Relaxed structures from a DFT study of the aqueous oxidation of the Si-Si bond of SiH2(OH)-SiH2OH (a cluster model of silicon) by H2O2; 3 further explicit waters, multistep oxidation

They can include metastable forms and fragments. Learned potentials proposed many of the starting structures.

The reactants' complex (14 H, 7 O and 2 Si atoms, singlet), relaxed in B3LYP-D4 in a continuum of water:
23
pbc="F F F"
O -1.396 -0.82 1.068
Si -2.029 -0.999 -0.467
Si -0.296 -0.927 -2.071
O 0.788 0.29 -1.698
O 2.322 -0.257 0.472
O 2.331 0.731 1.52
O 0.937 -2.199 1.643
O -0.354 2.698 -0.975
O -0.239 1.575 1.468
H -1.007 0.074 1.275
H -3.033 0.069 -0.727
H -2.721 -2.313 -0.477
H 0.417 -2.233 -2.131
H -0.82 -0.608 -3.423
H 1.358 0.147 -0.895
H 1.877 -1.047 0.906
H 1.397 1.079 1.515
H 0.949 -3.045 1.169
H 0.041 -1.821 1.478
H 0.107 1.916 -1.362
H 0.251 3.443 -1.11
H -0.332 2.107 0.631
H -0.549 2.141 2.191

The products' complex (14 H, 7 O and 2 Si atoms, singlet), relaxed in B3LYP-D4 in a continuum of water:
23
pbc="F F F"
O -0.883 0.454 1.626
Si 0.551 1.2 1.938
Si 2.348 -0.532 -0.025
O 1.409 -0.522 -1.376
O 1.785 0.514 1.106
O 0.23 1.916 -2.024
O -0.896 -2.329 1.452
O -1.944 0.875 -0.79
O -0.956 -1.711 -1.25
H -1.335 0.645 0.755
H 0.48 2.627 1.556
H 0.808 1.022 3.381
H 3.688 -0.069 -0.431
H 2.381 -1.891 0.561
H 0.535 -1.022 -1.353
H 0.746 1.086 -1.901
H 0.18 2.045 -2.984
H -1.7 -2.706 1.84
H -0.941 -1.366 1.651
H -2.774 1.36 -0.908
H -1.251 1.364 -1.307
H -0.977 -2.071 -0.331
H -1.485 -0.887 -1.185

An intermediate (14 H, 7 O and 2 Si atoms, singlet), relaxed in B3LYP-D4 in a continuum of water:
23
pbc="F F F"
O 2.22 -1.003 0.913
Si 1.253 -0.881 -0.615
Si -0.796 -1.202 0.519
O -0.947 0.16 1.629
O -0.435 -1.639 -2.652
O 0.376 -0.51 -2.23
O 1.216 0.407 2.898
O -1.603 2.26 0.451
O -1.255 1.631 -2.116
H 1.748 -0.086 2.199
H 1.886 -2.084 -1.232
H 1.728 0.524 -0.786
H -2.075 -1.105 -0.222
H -0.857 -2.372 1.435
H -1.224 1.08 1.169
H 0.2 -2.183 -3.152
H -2.099 1.377 -2.52
H 1.557 1.316 2.904
H -0.102 0.338 2.225
H -0.995 2.985 0.666
H -1.475 2.076 -0.527
H 2.356 -1.91 1.228
H -0.676 0.822 -2.185

An intermediate (14 H, 7 O and 2 Si atoms, singlet), relaxed in B3LYP-D4 in a continuum of water:
23
pbc="F F F"
O 2.326 -1.087 1.218
Si 1.105 -0.762 -0.875
Si -0.767 -1.284 0.454
O -1.072 -0.049 1.535
O -0.213 -1.516 -2.998
O 0.42 -0.336 -2.434
O 1.119 0.45 3.13
O -1.565 2.288 0.349
O -1.461 1.707 -2.316
H 1.027 0.052 4.009
H 2.031 -1.861 -1.225
H 1.722 0.564 -0.655
H -1.966 -1.499 -0.403
H -0.546 -2.5 1.275
H -1.266 0.845 1.126
H -1.157 -1.273 -2.988
H -1.194 2.443 -2.887
H 1.991 -0.561 1.988
H 0.246 0.314 2.69
H -0.856 2.919 0.548
H -1.505 2.132 -0.629
H 2.349 -2.006 1.527
H -0.766 1.021 -2.437

An intermediate (14 H, 7 O and 2 Si atoms, singlet), relaxed in B3LYP-D4 in a continuum of water:
23
pbc="F F F"
O -0.41 1.452 -2.206
Si -1.717 0.736 -1.393
Si -1.101 -1.408 -0.587
O 0.514 -1.93 -0.325
O -0.776 -1.507 2.214
O -1.027 -0.576 1.109
O 1.237 2.634 -0.357
O 2.523 -0.919 1.14
O 0.88 0.992 1.603
H 0.086 0.897 -2.828
H -2.842 0.568 -2.364
H -2.11 1.819 -0.452
H -1.082 -1.941 -2.047
H -2.204 -2.293 -0.104
H 0.862 -2.42 -1.084
H -1.611 -1.448 2.709
H 1.816 -1.385 0.616
H 0.907 3.531 -0.191
H 0.685 2.282 -1.098
H 2.695 -1.485 1.909
H 1.639 0.311 1.507
H 0.032 0.414 1.378
H 1.004 1.676 0.852
